Relaxed structures from a DFT study of an adlayer of chd on Rh(211)

They can include metastable forms and reference structures, such as a clean host or a free molecule. Learned potentials proposed many of the starting structures, and made any amorphous part.

A slab (C24H32Rh120), relaxed in rev-vdW-DF2 with the first 60 atoms held:
176
Lattice="13.4753 0 0 -2.6951 13.2031 0 0 0 27.5" pbc="T T F"
Rh 6.738 0 6
Rh -0.27 1.32 6
Rh 6.199 2.641 6
Rh -0.808 3.961 6
Rh 5.66 5.281 6
Rh -1.347 6.601 6
Rh 5.121 7.922 6
Rh -1.887 9.242 6
Rh 4.582 10.562 6
Rh -2.426 11.883 6
Rh 2.156 0.44 6.778
Rh 8.624 1.76 6.778
Rh 1.617 3.081 6.778
Rh 8.085 4.401 6.778
Rh 1.078 5.721 6.778
Rh 7.546 7.042 6.778
Rh 0.539 8.362 6.778
Rh 7.007 9.682 6.778
Rh 0 11.002 6.778
Rh 6.468 12.323 6.778
Rh 11.05 0.88 7.556
Rh 4.043 2.2 7.556
Rh 10.511 3.521 7.556
Rh 3.504 4.841 7.556
Rh 9.972 6.161 7.556
Rh 2.965 7.482 7.556
Rh 9.433 8.802 7.556
Rh 2.426 10.122 7.556
Rh 8.894 11.443 7.556
Rh 1.887 12.763 7.556
Rh 0 0 8.334
Rh 6.468 1.32 8.334
Rh -0.539 2.641 8.334
Rh 5.929 3.961 8.334
Rh -1.078 5.281 8.334
Rh 5.39 6.601 8.334
Rh -1.617 7.922 8.334
Rh 4.851 9.242 8.334
Rh -2.156 10.562 8.334
Rh 4.312 11.883 8.334
Rh 8.894 0.44 9.112
Rh 1.887 1.76 9.112
Rh 8.355 3.081 9.112
Rh 1.347 4.401 9.112
Rh 7.816 5.721 9.112
Rh 0.808 7.042 9.112
Rh 7.277 8.362 9.112
Rh 0.27 9.682 9.112
Rh 6.738 11.002 9.112
Rh -0.269 12.323 9.112
Rh 4.312 0.88 9.89
Rh 10.78 2.2 9.89
Rh 3.773 3.521 9.89
Rh 10.241 4.841 9.89
Rh 3.234 6.161 9.89
Rh 9.702 7.482 9.89
Rh 2.695 8.802 9.89
Rh 9.163 10.122 9.89
Rh 2.156 11.443 9.89
Rh 8.624 12.763 9.89
Rh 13.186 1.32 10.649
Rh 5.103 7.919 10.649
Rh 4.562 10.555 10.649
Rh 6.171 2.638 10.654
Rh 12.65 3.957 10.65
Rh 5.64 5.277 10.655
Rh 12.105 6.597 10.65
Rh 11.562 9.237 10.653
Rh 11.027 11.879 10.656
Rh 4.019 13.198 10.653
Rh 2.138 0.439 11.405
Rh 8.598 1.757 11.391
Rh 1.599 3.072 11.406
Rh 8.066 4.401 11.396
Rh 1.063 5.711 11.397
Rh 7.531 7.043 11.404
Rh 0.514 8.355 11.392
Rh 6.988 9.674 11.406
Rh -0.022 11.004 11.393
Rh 6.448 12.313 11.396
Rh 11.049 0.876 12.195
Rh 10.513 3.527 12.196
Rh 3.512 4.831 12.208
Rh 9.972 6.175 12.206
Rh 2.97 7.474 12.197
Rh 2.419 10.125 12.194
Rh 8.898 11.44 12.216
Rh 1.892 12.773 12.216
Rh 4.042 2.197 12.262
Rh 9.432 8.81 12.264
Rh 13.471 0.009 13.013
Rh 6.469 1.327 13.001
Rh -0.531 2.648 13.028
Rh 5.943 3.964 13.025
Rh -1.065 5.296 13.008
Rh 5.407 6.602 13.009
Rh -1.613 7.926 13.017
Rh 4.852 9.242 13.028
Rh -2.151 10.559 13.006
Rh 4.31 11.883 13.011
Rh 8.856 0.444 13.689
Rh 1.863 1.751 13.712
Rh 8.336 3.071 13.689
Rh 1.327 4.406 13.694
Rh 7.802 5.709 13.694
Rh 0.782 7.048 13.689
Rh 7.253 8.365 13.71
Rh 0.241 9.668 13.686
Rh 6.692 10.996 13.689
Rh -0.313 12.315 13.691
Rh 10.717 2.18 14.394
Rh 2.627 8.794 14.394
Rh 4.304 0.851 14.516
Rh 3.723 3.53 14.509
Rh 10.246 4.802 14.469
Rh 3.214 6.195 14.471
Rh 9.658 7.452 14.509
Rh 9.143 10.148 14.516
Rh 2.097 11.387 14.477
Rh 8.544 12.791 14.48
H 7.132 0.366 15.566
H -1.917 11.698 15.589
H 1.11 4.17 15.883
H 7.533 5.814 15.897
H 12.096 5.39 16.318
C 11.012 5.534 16.342
H 5.12 6.397 16.34
C 4.269 4.378 16.448
C 4.187 5.827 16.354
C 10.507 6.894 16.441
C 11.714 0.042 16.517
C 4.055 0.056 16.55
C 6.617 0.228 16.543
H 0.318 0.598 16.482
C 5.234 0.847 16.484
C 9.984 10.518 16.488
C 8.59 10.785 16.549
C 2.716 11.164 16.516
H 4.843 11.461 16.482
C 1.444 11.805 16.49
C 8.099 12.157 16.492
C 3.088 3.594 16.59
H 5.255 3.941 16.638
C 10.139 4.433 16.587
C 2.943 6.482 16.59
C 9.113 7.139 16.595
H 11.239 7.689 16.623
C 11.014 11.629 16.558
H 0.536 11.23 16.686
H 7.038 12.329 16.692
H 11.31 1.023 16.801
H 5.173 1.875 16.844
H 10.609 3.474 16.841
C 1.735 4.243 16.813
C 8.137 6 16.825
H 2.984 7.548 16.845
H 10.33 9.548 16.847
H 2.73 10.104 16.801
H 3.111 0.492 16.891
H 7.889 10.013 16.882
C 3.948 11.938 16.916
C 10.455 13.017 16.92
H 3.195 2.585 16.992
H 8.116 3.838 17.045
H 0.851 6.216 17.042
H 8.807 8.105 16.997
C 8.801 4.68 17.243
C 1.813 5.716 17.237
H 7.226 0.801 17.266
H -1.695 11.34 17.3
H 1.169 3.661 17.562
H 7.392 6.304 17.581
H 4.041 11.839 18.017
H 10.5 13.151 18.02
H 8.972 4.697 18.339
H 1.975 5.764 18.334

A slab (C24H32Rh120), relaxed in rev-vdW-DF2 with the first 60 atoms held:
176
Lattice="13.4753 0 0 -2.6951 13.2031 0 0 0 27.5" pbc="T T F"
Rh 6.738 0 6
Rh -0.27 1.32 6
Rh 6.199 2.641 6
Rh -0.808 3.961 6
Rh 5.66 5.281 6
Rh -1.347 6.601 6
Rh 5.121 7.922 6
Rh -1.887 9.242 6
Rh 4.582 10.562 6
Rh -2.426 11.883 6
Rh 2.156 0.44 6.778
Rh 8.624 1.76 6.778
Rh 1.617 3.081 6.778
Rh 8.085 4.401 6.778
Rh 1.078 5.721 6.778
Rh 7.546 7.042 6.778
Rh 0.539 8.362 6.778
Rh 7.007 9.682 6.778
Rh 0 11.002 6.778
Rh 6.468 12.323 6.778
Rh 11.05 0.88 7.556
Rh 4.043 2.2 7.556
Rh 10.511 3.521 7.556
Rh 3.504 4.841 7.556
Rh 9.972 6.161 7.556
Rh 2.965 7.482 7.556
Rh 9.433 8.802 7.556
Rh 2.426 10.122 7.556
Rh 8.894 11.443 7.556
Rh 1.887 12.763 7.556
Rh 0 0 8.334
Rh 6.468 1.32 8.334
Rh -0.539 2.641 8.334
Rh 5.929 3.961 8.334
Rh -1.078 5.281 8.334
Rh 5.39 6.601 8.334
Rh -1.617 7.922 8.334
Rh 4.851 9.242 8.334
Rh -2.156 10.562 8.334
Rh 4.312 11.883 8.334
Rh 8.894 0.44 9.112
Rh 1.887 1.76 9.112
Rh 8.355 3.081 9.112
Rh 1.347 4.401 9.112
Rh 7.816 5.721 9.112
Rh 0.808 7.042 9.112
Rh 7.277 8.362 9.112
Rh 0.27 9.682 9.112
Rh 6.738 11.002 9.112
Rh -0.269 12.323 9.112
Rh 4.312 0.88 9.89
Rh 10.78 2.2 9.89
Rh 3.773 3.521 9.89
Rh 10.241 4.841 9.89
Rh 3.234 6.161 9.89
Rh 9.702 7.482 9.89
Rh 2.695 8.802 9.89
Rh 9.163 10.122 9.89
Rh 2.156 11.443 9.89
Rh 8.624 12.763 9.89
Rh 12.107 6.599 10.645
Rh 5.1 7.921 10.646
Rh 11.567 9.237 10.647
Rh 13.181 1.318 10.656
Rh 6.175 2.638 10.657
Rh 12.647 3.958 10.653
Rh 5.636 5.276 10.651
Rh 4.561 10.557 10.65
Rh 11.026 11.88 10.656
Rh 4.022 13.201 10.657
Rh 2.14 0.441 11.401
Rh 8.611 1.755 11.403
Rh 1.604 3.072 11.403
Rh 8.068 4.393 11.396
Rh 1.061 5.712 11.397
Rh 7.519 7.036 11.393
Rh 0.508 8.354 11.395
Rh 6.981 9.686 11.398
Rh -0.023 11.006 11.396
Rh 6.449 12.325 11.406
Rh 10.518 3.51 12.206
Rh 3.509 4.828 12.206
Rh 9.972 6.159 12.193
Rh 2.966 7.476 12.198
Rh 9.427 8.811 12.196
Rh 2.417 10.128 12.193
Rh 8.894 11.457 12.217
Rh 1.894 12.774 12.216
Rh 11.051 0.882 12.267
Rh 4.05 2.193 12.265
Rh 0.003 0.014 13.006
Rh 6.483 1.335 13.01
Rh -0.524 2.651 13.022
Rh 5.943 3.974 13.025
Rh -1.063 5.289 13.004
Rh 5.393 6.604 13.002
Rh 11.852 7.928 13.022
Rh 4.849 9.245 13.028
Rh 11.315 10.562 13.012
Rh 4.308 11.885 13.014
Rh 8.872 0.439 13.716
Rh 1.872 1.755 13.709
Rh 8.339 3.096 13.695
Rh 1.33 4.408 13.693
Rh 7.79 5.729 13.69
Rh 0.778 7.046 13.689
Rh 7.24 8.351 13.687
Rh 0.229 9.666 13.686
Rh 6.691 11 13.69
Rh -0.314 12.32 13.689
Rh 9.63 7.48 14.395
Rh 2.623 8.794 14.393
Rh 4.314 0.847 14.517
Rh 10.729 2.223 14.517
Rh 3.727 3.53 14.508
Rh 10.242 4.889 14.462
Rh 3.216 6.195 14.472
Rh 9.094 10.071 14.482
Rh 2.08 11.38 14.477
Rh 8.614 12.742 14.517
H 7.145 0.267 15.598
H -2.042 12.238 15.577
H 1.131 4.169 15.896
H 8.148 2.965 15.98
H 12.239 5.082 16.249
C 11.29 4.542 16.31
C 4.211 5.814 16.346
H 5.149 6.378 16.321
C 11.335 3.092 16.428
C 4.289 4.365 16.443
C 4.045 0.045 16.546
C 5.245 0.803 16.488
C 9.684 9.854 16.528
H -1.66 10.129 16.51
C 8.419 10.507 16.489
C 2.648 11.113 16.521
H 4.786 11.354 16.52
C 1.395 11.792 16.481
C 8.349 11.963 16.549
C 9.536 12.741 16.486
C 6.608 0.141 16.564
C 10.137 2.346 16.613
H 12.315 2.632 16.598
C 3.107 3.586 16.595
H 5.275 3.925 16.627
C 10.076 5.241 16.575
C 2.971 6.474 16.593
C 10.913 12.109 16.553
H 7.501 9.944 16.678
H 0.467 11.244 16.665
H 12.179 0.568 16.845
H 5.21 1.834 16.848
C 1.757 4.239 16.825
H 10.163 6.31 16.811
H 3.02 7.54 16.849
H 9.685 8.795 16.817
H 2.624 10.052 16.805
H 3.11 0.504 16.883
C 8.813 3.043 16.877
C 10.921 10.618 16.933
C 3.894 11.852 16.939
H 7.409 12.409 16.888
H 10.224 1.338 17.024
H 3.213 2.577 16.996
H 7.991 5.043 17.088
H 0.88 6.216 17.054
C 1.842 5.713 17.247
H 7.216 0.688 17.303
C 8.945 4.522 17.269
H -1.953 12.677 17.279
H 1.194 3.663 17.58
H 8.275 2.503 17.674
H 11.005 10.524 18.035
H 3.967 11.754 18.042
H 2.007 5.763 18.343
H 9.137 4.586 18.36

A slab (C24H32Rh120), relaxed in rev-vdW-DF2 with the first 60 atoms held:
176
Lattice="13.4753 0 0 -2.6951 13.2031 0 0 0 27.5" pbc="T T F"
Rh 6.738 0 6
Rh -0.27 1.32 6
Rh 6.199 2.641 6
Rh -0.808 3.961 6
Rh 5.66 5.281 6
Rh -1.347 6.601 6
Rh 5.121 7.922 6
Rh -1.887 9.242 6
Rh 4.582 10.562 6
Rh -2.426 11.883 6
Rh 2.156 0.44 6.778
Rh 8.624 1.76 6.778
Rh 1.617 3.081 6.778
Rh 8.085 4.401 6.778
Rh 1.078 5.721 6.778
Rh 7.546 7.042 6.778
Rh 0.539 8.362 6.778
Rh 7.007 9.682 6.778
Rh 0 11.002 6.778
Rh 6.468 12.323 6.778
Rh 11.05 0.88 7.556
Rh 4.043 2.2 7.556
Rh 10.511 3.521 7.556
Rh 3.504 4.841 7.556
Rh 9.972 6.161 7.556
Rh 2.965 7.482 7.556
Rh 9.433 8.802 7.556
Rh 2.426 10.122 7.556
Rh 8.894 11.443 7.556
Rh 1.887 12.763 7.556
Rh 0 0 8.334
Rh 6.468 1.32 8.334
Rh -0.539 2.641 8.334
Rh 5.929 3.961 8.334
Rh -1.078 5.281 8.334
Rh 5.39 6.601 8.334
Rh -1.617 7.922 8.334
Rh 4.851 9.242 8.334
Rh -2.156 10.562 8.334
Rh 4.312 11.883 8.334
Rh 8.894 0.44 9.112
Rh 1.887 1.76 9.112
Rh 8.355 3.081 9.112
Rh 1.347 4.401 9.112
Rh 7.816 5.721 9.112
Rh 0.808 7.042 9.112
Rh 7.277 8.362 9.112
Rh 0.27 9.682 9.112
Rh 6.738 11.002 9.112
Rh -0.269 12.323 9.112
Rh 4.312 0.88 9.89
Rh 10.78 2.2 9.89
Rh 3.773 3.521 9.89
Rh 10.241 4.841 9.89
Rh 3.234 6.161 9.89
Rh 9.702 7.482 9.89
Rh 2.695 8.802 9.89
Rh 9.163 10.122 9.89
Rh 2.156 11.443 9.89
Rh 8.624 12.763 9.89
Rh 6.715 0.004 10.649
Rh 13.182 1.325 10.657
Rh 6.179 2.643 10.658
Rh 12.653 3.958 10.655
Rh 5.65 5.277 10.656
Rh 12.115 6.595 10.659
Rh 5.102 7.911 10.659
Rh 11.568 9.234 10.654
Rh 4.559 10.559 10.655
Rh 11.028 11.883 10.657
Rh 2.131 0.447 11.398
Rh 8.597 1.765 11.399
Rh 1.594 3.087 11.422
Rh 8.067 4.405 11.423
Rh 1.065 5.71 11.417
Rh 7.534 7.031 11.411
Rh 0.521 8.352 11.399
Rh 6.99 9.671 11.397
Rh -0.018 10.995 11.391
Rh 6.448 12.314 11.394
Rh 11.049 0.863 12.203
Rh 4.041 2.224 12.212
Rh 10.515 3.542 12.207
Rh 3.502 4.847 12.192
Rh 9.967 6.163 12.193
Rh 2.964 7.486 12.236
Rh 9.429 8.803 12.225
Rh 2.43 10.116 12.211
Rh 8.904 11.437 12.213
Rh 1.885 12.751 12.197
Rh 13.472 0.005 13.019
Rh 6.468 1.323 13.028
Rh -0.533 2.649 13.029
Rh 5.934 3.973 13.023
Rh -1.078 5.29 13.022
Rh 5.391 6.594 13.024
Rh 11.85 7.921 13.026
Rh 4.852 9.239 13.002
Rh -2.154 10.564 13.004
Rh 4.307 11.893 13.014
Rh 8.862 0.435 13.692
Rh 1.879 1.745 13.691
Rh 8.351 3.058 13.691
Rh 0.777 7.062 13.683
Rh 7.25 8.369 13.679
Rh 0.222 9.681 13.683
Rh 6.689 10.997 13.684
Rh -0.299 12.321 13.692
Rh 1.299 4.404 13.824
Rh 7.763 5.72 13.829
Rh 4.271 0.853 14.401
Rh 10.748 2.166 14.401
Rh 3.771 3.48 14.486
Rh 10.234 4.786 14.489
Rh 3.167 6.137 14.46
Rh 9.638 7.446 14.458
Rh 2.673 8.81 14.497
Rh 9.131 10.116 14.489
Rh 2.083 11.453 14.49
Rh 8.544 12.764 14.503
H 5.127 10.21 15.604
H -1.931 11.502 15.649
C 1.013 4.764 15.909
H 0.126 5.417 15.942
C 7.523 6.042 15.925
H 1.87 1.739 16.036
H 8.266 2.979 15.979
H 6.662 6.727 15.985
H 6.357 4.263 16.34
C 2.26 5.49 16.262
C 8.801 6.717 16.268
H -0.102 2.963 16.368
C 3.338 3.237 16.547
C 9.794 4.417 16.539
C 3.427 4.67 16.51
C 9.937 5.843 16.512
C 3.521 9.059 16.479
C 2.132 9.35 16.542
C 9.943 10.316 16.488
C 8.552 10.604 16.529
C 1.663 10.732 16.498
C 2.598 11.805 16.539
C 8.081 11.986 16.489
H 4.682 12.323 16.488
H 0.32 0.37 16.623
C 4.572 10.149 16.566
C 10.987 11.407 16.607
C 9.012 13.059 16.574
C 0.789 3.5 16.733
C 8.432 3.776 16.746
C 7.261 4.766 16.719
H 0.604 10.916 16.697
H 7.018 12.166 16.669
C 2 2.557 16.784
H 2.177 6.438 16.812
H 8.755 7.656 16.841
H 3.848 8.064 16.797
H 10.267 9.318 16.797
H 7.836 9.831 16.826
H 2.215 12.789 16.84
H 11.314 0.833 16.886
H 4.332 5.15 16.892
H 10.865 6.287 16.883
H 1.419 8.584 16.861
C 4.033 11.546 16.929
H 4.202 2.723 16.987
H 10.64 3.863 16.966
C 10.433 12.787 17.005
H 5.327 9.843 17.314
H -1.735 11.09 17.35
H 8.438 3.228 17.707
H 2.031 2.039 17.761
H 0.559 3.836 17.766
H 7.043 5.084 17.761
H 4.088 11.681 18.028
H 10.446 12.877 18.11

A slab (C24H32Rh120), relaxed in rev-vdW-DF2 with the first 60 atoms held:
176
Lattice="13.4753 0 0 -2.6951 13.2031 0 0 0 27.5" pbc="T T F"
Rh 6.738 0 6
Rh -0.27 1.32 6
Rh 6.199 2.641 6
Rh -0.808 3.961 6
Rh 5.66 5.281 6
Rh -1.347 6.601 6
Rh 5.121 7.922 6
Rh -1.887 9.242 6
Rh 4.582 10.562 6
Rh -2.426 11.883 6
Rh 2.156 0.44 6.778
Rh 8.624 1.76 6.778
Rh 1.617 3.081 6.778
Rh 8.085 4.401 6.778
Rh 1.078 5.721 6.778
Rh 7.546 7.042 6.778
Rh 0.539 8.362 6.778
Rh 7.007 9.682 6.778
Rh 0 11.002 6.778
Rh 6.468 12.323 6.778
Rh 11.05 0.88 7.556
Rh 4.043 2.2 7.556
Rh 10.511 3.521 7.556
Rh 3.504 4.841 7.556
Rh 9.972 6.161 7.556
Rh 2.965 7.482 7.556
Rh 9.433 8.802 7.556
Rh 2.426 10.122 7.556
Rh 8.894 11.443 7.556
Rh 1.887 12.763 7.556
Rh 0 0 8.334
Rh 6.468 1.32 8.334
Rh -0.539 2.641 8.334
Rh 5.929 3.961 8.334
Rh -1.078 5.281 8.334
Rh 5.39 6.601 8.334
Rh -1.617 7.922 8.334
Rh 4.851 9.242 8.334
Rh -2.156 10.562 8.334
Rh 4.312 11.883 8.334
Rh 8.894 0.44 9.112
Rh 1.887 1.76 9.112
Rh 8.355 3.081 9.112
Rh 1.347 4.401 9.112
Rh 7.816 5.721 9.112
Rh 0.808 7.042 9.112
Rh 7.277 8.362 9.112
Rh 0.27 9.682 9.112
Rh 6.738 11.002 9.112
Rh -0.269 12.323 9.112
Rh 4.312 0.88 9.89
Rh 10.78 2.2 9.89
Rh 3.773 3.521 9.89
Rh 10.241 4.841 9.89
Rh 3.234 6.161 9.89
Rh 9.702 7.482 9.89
Rh 2.695 8.802 9.89
Rh 9.163 10.122 9.89
Rh 2.156 11.443 9.89
Rh 8.624 12.763 9.89
Rh 12.11 6.597 10.643
Rh 5.102 7.917 10.649
Rh 11.568 9.238 10.647
Rh 6.718 0.001 10.664
Rh 13.181 1.321 10.66
Rh 6.179 2.639 10.661
Rh 12.653 3.958 10.652
Rh 5.641 5.273 10.66
Rh 4.561 10.558 10.651
Rh 11.026 11.881 10.657
Rh 2.14 0.442 11.4
Rh 8.609 1.763 11.416
Rh 1.608 3.072 11.402
Rh 8.074 4.384 11.418
Rh 1.058 5.709 11.4
Rh 7.524 7.031 11.397
Rh 0.51 8.353 11.394
Rh 6.982 9.683 11.397
Rh -0.022 11.007 11.393
Rh 6.447 12.33 11.405
Rh 10.516 3.509 12.18
Rh 3.51 4.828 12.211
Rh 9.975 6.17 12.177
Rh 2.967 7.472 12.201
Rh 9.425 8.822 12.195
Rh 2.417 10.124 12.191
Rh 8.893 11.459 12.216
Rh 1.895 12.773 12.219
Rh 11.052 0.887 12.251
Rh 4.052 2.191 12.27
Rh -0.002 0.014 13.009
Rh 6.482 1.337 13.017
Rh -0.536 2.653 13.035
Rh 5.942 3.967 13.02
Rh -1.074 5.288 13.018
Rh 5.403 6.601 13.012
Rh 11.851 7.928 13.021
Rh 4.85 9.239 13.027
Rh 11.315 10.564 13.014
Rh 4.304 11.879 13.017
Rh 8.867 0.425 13.693
Rh 1.866 1.751 13.706
Rh 1.322 4.406 13.692
Rh 7.811 5.734 13.688
Rh 0.776 7.046 13.687
Rh 7.25 8.354 13.692
Rh 0.226 9.664 13.681
Rh 6.686 10.991 13.687
Rh -0.317 12.319 13.684
Rh 8.33 3.109 13.841
Rh 10.261 4.885 14.428
Rh 9.654 7.483 14.397
Rh 2.621 8.791 14.393
Rh 4.306 0.84 14.528
Rh 10.699 2.215 14.488
Rh 3.707 3.523 14.512
Rh 3.207 6.19 14.477
Rh 9.099 10.084 14.489
Rh 2.068 11.373 14.477
Rh 8.589 12.745 14.507
H 7.096 0.15 15.647
H -2.112 12.433 15.632
H 1.033 4.138 15.824
H 7.404 5.048 15.925
C 8.247 3.038 15.984
H 7.406 2.344 16.078
C 9.548 2.417 16.319
C 4.124 5.779 16.39
H 5.064 6.338 16.411
C 3.992 0.009 16.541
C 5.202 0.751 16.519
C 10.686 3.272 16.478
C 4.189 4.329 16.477
C 10.469 4.719 16.491
C 9.694 9.948 16.543
H -1.668 10.315 16.511
C 8.404 10.548 16.493
C 2.566 11.057 16.534
C 1.325 11.755 16.462
C 8.274 12.002 16.542
C 9.427 12.832 16.502
C 6.554 0.061 16.614
C 3 3.553 16.573
C 7.944 4.39 16.644
C 2.879 6.442 16.59
H 0.385 11.219 16.614
H 4.706 11.264 16.637
C 10.829 12.261 16.592
H 9.556 1.405 16.737
H 5.16 3.879 16.7
H 7.509 9.95 16.681
H 12.011 0.662 16.842
C 1.646 4.209 16.764
H 11.35 5.311 16.78
H 9.742 8.891 16.836
H 2.516 9.994 16.807
H 3.057 0.474 16.867
H 5.17 1.775 16.898
H 11.629 2.878 16.874
H 2.921 7.505 16.858
C 10.898 10.763 16.947
H 7.309 12.411 16.855
H 3.09 2.538 16.963
H 0.767 6.186 16.958
C 3.802 11.778 17.008
H 9.033 6.22 17.115
C 9.18 5.13 17.187
C 1.719 5.682 17.191
H -2.081 12.842 17.343
H 7.171 0.601 17.354
H 1.06 3.631 17.501
H 7.229 4.223 17.474
H 10.995 10.656 18.047
H 3.822 11.692 18.113
H 9.294 4.896 18.265
H 1.839 5.729 18.293

A slab (C30H40Rh120), relaxed in rev-vdW-DF2 with the first 60 atoms held:
190
Lattice="13.4753 0 0 -2.6951 13.2031 0 0 0 27.5" pbc="T T F"
Rh 6.738 0 6
Rh -0.27 1.32 6
Rh 6.199 2.641 6
Rh -0.808 3.961 6
Rh 5.66 5.281 6
Rh -1.347 6.601 6
Rh 5.121 7.922 6
Rh -1.887 9.242 6
Rh 4.582 10.562 6
Rh -2.426 11.883 6
Rh 2.156 0.44 6.778
Rh 8.624 1.76 6.778
Rh 1.617 3.081 6.778
Rh 8.085 4.401 6.778
Rh 1.078 5.721 6.778
Rh 7.546 7.042 6.778
Rh 0.539 8.362 6.778
Rh 7.007 9.682 6.778
Rh 0 11.002 6.778
Rh 6.468 12.323 6.778
Rh 11.05 0.88 7.556
Rh 4.043 2.2 7.556
Rh 10.511 3.521 7.556
Rh 3.504 4.841 7.556
Rh 9.972 6.161 7.556
Rh 2.965 7.482 7.556
Rh 9.433 8.802 7.556
Rh 2.426 10.122 7.556
Rh 8.894 11.443 7.556
Rh 1.887 12.763 7.556
Rh 0 0 8.334
Rh 6.468 1.32 8.334
Rh -0.539 2.641 8.334
Rh 5.929 3.961 8.334
Rh -1.078 5.281 8.334
Rh 5.39 6.601 8.334
Rh -1.617 7.922 8.334
Rh 4.851 9.242 8.334
Rh -2.156 10.562 8.334
Rh 4.312 11.883 8.334
Rh 8.894 0.44 9.112
Rh 1.887 1.76 9.112
Rh 8.355 3.081 9.112
Rh 1.347 4.401 9.112
Rh 7.816 5.721 9.112
Rh 0.808 7.042 9.112
Rh 7.277 8.362 9.112
Rh 0.27 9.682 9.112
Rh 6.738 11.002 9.112
Rh -0.269 12.323 9.112
Rh 4.312 0.88 9.89
Rh 10.78 2.2 9.89
Rh 3.773 3.521 9.89
Rh 10.241 4.841 9.89
Rh 3.234 6.161 9.89
Rh 9.702 7.482 9.89
Rh 2.695 8.802 9.89
Rh 9.163 10.122 9.89
Rh 2.156 11.443 9.89
Rh 8.624 12.763 9.89
Rh 13.187 1.317 10.645
Rh 12.644 3.962 10.639
Rh 5.634 5.278 10.647
Rh 11.582 9.235 10.637
Rh 11.042 11.881 10.621
Rh 6.173 2.63 10.66
Rh 12.106 6.605 10.656
Rh 5.109 7.925 10.653
Rh 4.573 10.55 10.661
Rh 4.024 13.191 10.655
Rh 2.149 0.445 11.397
Rh 8.604 1.745 11.396
Rh 1.597 3.078 11.403
Rh 8.054 4.4 11.397
Rh 1.053 5.72 11.418
Rh 7.528 7.048 11.401
Rh 0.507 8.337 11.407
Rh 6.981 9.684 11.434
Rh -0.021 10.995 11.39
Rh 6.453 12.305 11.422
Rh 11.056 0.878 12.207
Rh 10.503 3.507 12.189
Rh 3.497 4.839 12.221
Rh 9.975 6.18 12.2
Rh 2.947 7.461 12.212
Rh 9.427 8.819 12.178
Rh 2.419 10.127 12.207
Rh 8.866 11.469 12.232
Rh 1.885 12.766 12.212
Rh 4.043 2.201 12.267
Rh 11.302 10.601 12.939
Rh 0.018 0.008 12.977
Rh 6.469 1.321 13.037
Rh 12.924 2.646 12.999
Rh 5.927 3.946 13.009
Rh 12.392 5.255 12.973
Rh 5.399 6.574 12.972
Rh 4.316 11.907 12.975
Rh 11.829 7.95 13.133
Rh 4.884 9.184 13.114
Rh 8.866 0.445 13.688
Rh 1.85 1.767 13.706
Rh 8.318 3.082 13.688
Rh 1.324 4.374 13.703
Rh 7.796 5.704 13.682
Rh 0.264 9.691 13.683
Rh -0.313 12.309 13.665
Rh 0.727 6.982 13.828
Rh 7.317 8.334 13.761
Rh 6.745 11.05 13.903
Rh 10.15 4.816 14.403
Rh 2.571 8.761 14.415
Rh 9.205 10.159 14.432
Rh 4.193 0.816 14.527
Rh 10.692 2.228 14.488
Rh 3.809 3.514 14.547
Rh 3.167 6.148 14.508
Rh 9.659 7.431 14.546
Rh 2.148 11.414 14.499
Rh 8.735 12.83 14.527
C -1.162 8.471 15.2
C 5.151 8.988 15.21
H -0.598 9.46 15.345
H 4.389 11.004 15.344
H 11.891 5.557 15.428
H 0.427 1.473 15.467
C 5.293 10.41 15.455
H 6.17 7.107 15.631
C -0.346 7.321 15.646
C 6.336 8.189 15.602
H 4.16 8.559 15.579
C 10.955 8.67 15.742
H -0.711 12.109 15.805
H 10.66 9.744 15.863
H 5.782 4.633 16.068
C 6.429 10.992 16.053
H 1.302 4.525 16.203
H -0.323 3.472 16.306
C 4.704 4.678 16.254
C -1.121 6.169 16.251
H 0.486 7.646 16.295
C 12.492 0.106 16.395
C -0.108 1.332 16.441
C 4.095 5.984 16.411
H 8.427 10.193 16.424
H 6.29 12.026 16.376
C 4.829 0.287 16.533
C 3.413 0.396 16.534
C 10.413 1.488 16.533
C 11.176 2.688 16.506
C 2.757 12.188 16.451
C 11.094 0.201 16.601
C 2.703 6.101 16.649
H 4.739 6.842 16.582
C 10.355 7.674 16.571
C 1.98 11.002 16.613
H 3.841 12.173 16.57
C 4.001 3.527 16.699
C -0.154 12.375 16.744
H 10.279 12.372 16.69
H 5.478 1.121 16.811
H 9.347 1.517 16.774
C 12.649 2.639 16.814
H 10.664 3.607 16.82
H -0.45 5.486 16.774
H 2.97 1.335 16.851
C 6.93 8.685 16.912
H 2.524 10.09 16.892
C 7.39 10.139 16.855
H 4.62 2.679 16.988
H 2.342 7.074 16.992
C 1.898 4.892 17.064
H 0.009 10.238 17.112
H 7.885 12.582 17.09
H 0.693 1.152 17.175
C 11.233 6.618 17.187
H 7.733 8.016 17.245
H 9.536 8.01 17.212
C 0.615 11.148 17.242
H 10.633 5.748 17.505
H -0.948 12.621 17.469
C 2.779 3.748 17.557
H 2.169 2.836 17.652
H 6.129 8.612 17.679
H 12.763 2.819 17.904
H 1.183 5.173 17.854
H 7.493 10.552 17.876
H 11.673 7.046 18.114
H 0.772 11.255 18.335
H 3.137 3.982 18.581
